Relaxed structures from a DFT study of a Ga dangling bond (backed by two As and one O) near the interface of Al2O3 on Ga-terminated GaAs(001)

They can include metastable forms and reference structures, such as a clean host or a free molecule. Learned potentials proposed many of the starting structures, and made any amorphous part.

A reaction's end (Al56As48Ga56H3O95, charge -1), relaxed in HSE06:
258
Lattice="11.3358 0 0 0 11.3358 0 -0.0466 0.1965 31.2178" pbc="T T T"
O 1.728 4.071 0.243
Ga 8.679 8.691 0.156
Ga 2.589 8.825 0.229
Ga 8.174 2.75 0.273
Ga 5.81 5.513 0.329
Ga 0.147 11.254 0.309
Ga 5.274 0.476 0.49
Ga 2.869 2.902 0.974
As 9.823 4.302 1.384
As 1.266 7.16 1.468
As 7.075 7.276 1.489
As 4.108 10.063 1.706
As 9.9 10.063 1.732
As 1.34 1.336 1.915
As 6.964 1.47 1.881
As 4.37 4.451 1.946
Ga 8.467 5.75 2.915
Ga 11.226 2.976 2.985
Ga 2.695 5.852 3.029
Ga 11.299 8.541 3.047
Ga 5.617 8.615 3
Ga 8.454 0.05 3.19
Ga 5.698 2.98 3.33
Ga 2.788 11.353 3.298
As 1.328 4.362 4.439
As 9.849 7.137 4.437
As 4.162 7.239 4.448
As 9.846 1.576 4.493
As 7 9.971 4.524
As 4.2 1.523 4.605
As 7.135 4.45 4.56
As 1.319 9.932 4.576
Ga 11.255 0.114 5.902
Ga 2.733 2.962 5.931
Ga 5.588 5.82 5.884
Ga 11.267 5.763 5.896
Ga 8.442 8.549 5.904
Ga 5.623 0.092 5.974
Ga 8.473 2.964 5.965
Ga 2.783 8.586 5.967
As 1.329 1.519 7.337
As 7.035 1.542 7.349
As 4.183 4.387 7.304
As 1.344 7.172 7.339
As 6.999 7.191 7.345
As 9.844 10.017 7.302
As 9.876 4.37 7.362
As 4.183 10.022 7.361
Ga 8.449 0.099 8.741
Ga 5.589 2.965 8.744
Ga 11.272 8.624 8.748
Ga 2.755 0.103 8.763
Ga 11.257 2.931 8.773
Ga 2.774 5.78 8.753
Ga 8.419 5.766 8.761
Ga 5.6 8.619 8.779
As 4.179 1.531 10.141
As 1.351 4.359 10.134
As 9.832 7.212 10.141
As 9.836 1.508 10.181
As 7.001 4.362 10.188
As 4.161 7.218 10.178
As 1.347 10.028 10.198
As 7.031 10.044 10.156
Ga 2.739 2.93 11.541
Ga 11.271 5.794 11.528
Ga 5.618 0.131 11.564
Ga 11.266 0.122 11.621
Ga 8.392 2.9 11.612
Ga 5.589 5.822 11.594
Ga 8.422 8.617 11.585
Ga 2.759 8.613 11.657
As 4.13 4.364 12.904
As 9.868 4.356 12.909
As 1.346 1.568 13.015
As 1.301 7.156 13.022
As 6.988 7.258 13.013
As 9.849 10.011 13.005
As 4.239 10.067 12.994
As 6.96 1.517 13.066
Ga 8.405 5.721 14.285
Ga 2.851 0.18 14.378
Ga 5.491 3.033 14.403
Ga 11.261 3.034 14.416
Ga 2.755 5.709 14.398
Ga 8.413 11.38 14.437
Ga 11.248 8.605 14.463
Ga 5.587 8.666 14.533
As 6.879 4.527 15.698
As 1.516 9.999 15.72
As 9.842 1.556 15.752
As 4.162 7.097 15.75
As 9.76 7.092 15.792
As 4.056 1.687 15.899
As 1.314 4.383 15.96
As 7.103 10.023 16.009
Ga 0.146 0.218 16.933
Ga 8.159 2.92 16.884
Ga 5.773 0.434 17.123
Ga 2.692 8.324 17.217
Ga 0.052 6.061 17.313
Ga 8.284 8.186 17.401
Ga 2.299 2.72 17.569
Ga 5.463 5.836 17.555
O 0.945 7.684 17.85
O 6.994 1.741 17.872
H 4.992 3.617 18.142
O 6.674 7.522 18.052
O 1.225 1.258 18.155
H 4.861 2.849 18.223
O 10.978 10.558 18.399
O 8.611 3.689 18.479
O 4.689 11.256 18.483
O 3.85 8.471 18.603
O 9.603 8.161 18.79
O 11.143 5.104 18.903
Al 0.065 8.887 18.861
O 2.692 3.767 19.105
Al 7.462 2.369 19.513
O 1.714 9.896 19.559
Al 0.882 11.453 19.583
Al 9.911 3.838 19.691
Al 6.228 7.702 19.765
Al 3.358 9.454 19.928
Al 5.166 0.443 20.008
Al 1.236 4.704 19.998
Al 4.382 3.643 20.063
O 6.329 3.722 20.166
O 6.862 0.618 20.317
O 9.062 2.217 20.274
O 0.23 3.122 20.289
O 1.948 6.417 20.352
O 7.713 6.893 20.377
O 5.319 6.351 20.502
Al 9.218 7.746 20.53
O 4.364 1.945 20.635
O 11.194 8.441 20.643
O 6.143 9.27 20.607
Al 7.162 5.25 20.829
O 10.836 11.275 20.83
O 9.007 4.778 20.945
O 1.772 0.964 20.996
Al 3.619 6.514 21.025
O 4.082 10.788 21.078
O 8.793 9.348 21.202
O 3.53 4.613 21.285
O 3.689 8.314 21.259
Al 7.383 10.475 21.292
Al 9.701 1.14 21.395
Al 0.624 6.952 21.472
Al 0.872 2.31 21.683
O 0.32 5.172 21.661
Al 10.443 9.788 21.66
Al 3.348 1.016 21.752
O 9.962 7.045 22.13
Al 5.008 9.221 22.198
O 8.548 0.256 22.282
Al 9.975 5.196 22.425
O 10.749 1.89 22.627
O 6.83 5.225 22.584
O 2.163 2.816 22.794
O 6.441 10.331 22.896
Al 3.12 4.459 23.025
O 3.577 6.432 22.952
O 1.092 7.633 23.043
O 6.027 7.865 23.063
O 6.697 2.089 23.304
Al 5.447 6.157 23.335
O 4.003 0.792 23.391
O 9.022 3.838 23.413
O 10.809 9.702 23.37
Al 7.225 3.787 23.545
O 3.722 9.363 23.603
O 4.745 4.305 23.667
Al 7.659 0.351 23.806
Al 2.712 7.835 23.753
Al 10.684 7.538 23.859
Al 9.855 2.445 24.055
O 10.7 5.753 24.058
Al 7.108 8.885 24.084
O 1.527 0.703 24.249
Al 5.324 1.592 24.259
Al 3.102 10.862 24.449
Al 0.418 10.691 24.509
Al 1.588 2.591 24.601
O 2.138 4.415 24.571
O 8.259 10.165 24.572
O 8.831 7.781 24.707
O 8.783 1.372 24.893
O 11.202 3.056 24.988
O 5.334 6.261 25.096
O 1.788 9.738 25.081
O 6.432 0.494 25.241
O 6.847 4.181 25.212
Al 5.047 4.427 25.445
Al 10.902 4.764 25.441
O 4.677 2.613 25.516
O 2.373 7.176 25.466
Al 9.521 9.364 25.483
O 11.07 8.151 25.581
O 6.13 8.945 25.645
O 10.62 10.776 25.839
O 4.015 11.379 25.915
Al 2.294 5.45 26.011
Al 1.382 8.456 26.221
O 2.046 2.276 26.378
O 9.429 5.108 26.372
Al 5.883 7.316 26.351
Al 5.666 10.515 26.38
Al 7.8 1.15 26.451
Al 8.994 7.098 26.507
Al 3.712 1.697 26.601
Al 7.638 4.562 26.745
O 3.793 4.858 26.678
O 0.68 5.206 26.747
O 7.375 6.497 26.837
O 7.944 2.772 27.085
O 8.92 8.91 27.097
O 4.642 7.23 27.6
Al 10.545 11.068 27.566
O 6.693 11.484 27.634
O 9.086 0.67 27.834
Al 0.879 2.286 27.767
O 6.081 4.524 27.826
O 2.107 8.995 27.768
O 4.841 9.838 27.852
O 0.708 0.544 28.026
O 10.696 3.151 28.008
O 9.971 6.909 28.003
Al 10.42 5.167 28.109
O 4.368 1.662 28.213
Al 4.542 5.536 28.28
Al 3.766 8.533 28.397
Al 9.041 2.646 28.459
O 11.03 9.692 28.53
O 8.658 4.509 28.777
Al 9.683 8.538 28.763
Al 4.859 11.311 28.775
Al 1.442 10.345 28.914
O 1.881 2.829 29.111
O 3.091 5.355 29.165
Al 7.717 11.45 29.227
Al 6.983 4.87 29.306
O 3.042 11.284 29.285
Al 3.152 1.708 29.524
O 0.131 5.347 29.579
O 5.729 6.054 29.74
O 8.436 9.834 29.716
Al 1.739 4.565 29.789
O 8.312 1.843 29.904
O 3.539 8.477 30.075
O 6.028 11.448 30.094
H 10.788 0.961 30.392
O 9.798 7.718 30.469
O 1.198 10.149 30.702
O 6.918 4.231 30.935
O 3.944 1.965 31.051
Ga 10.88 6.256 31.133
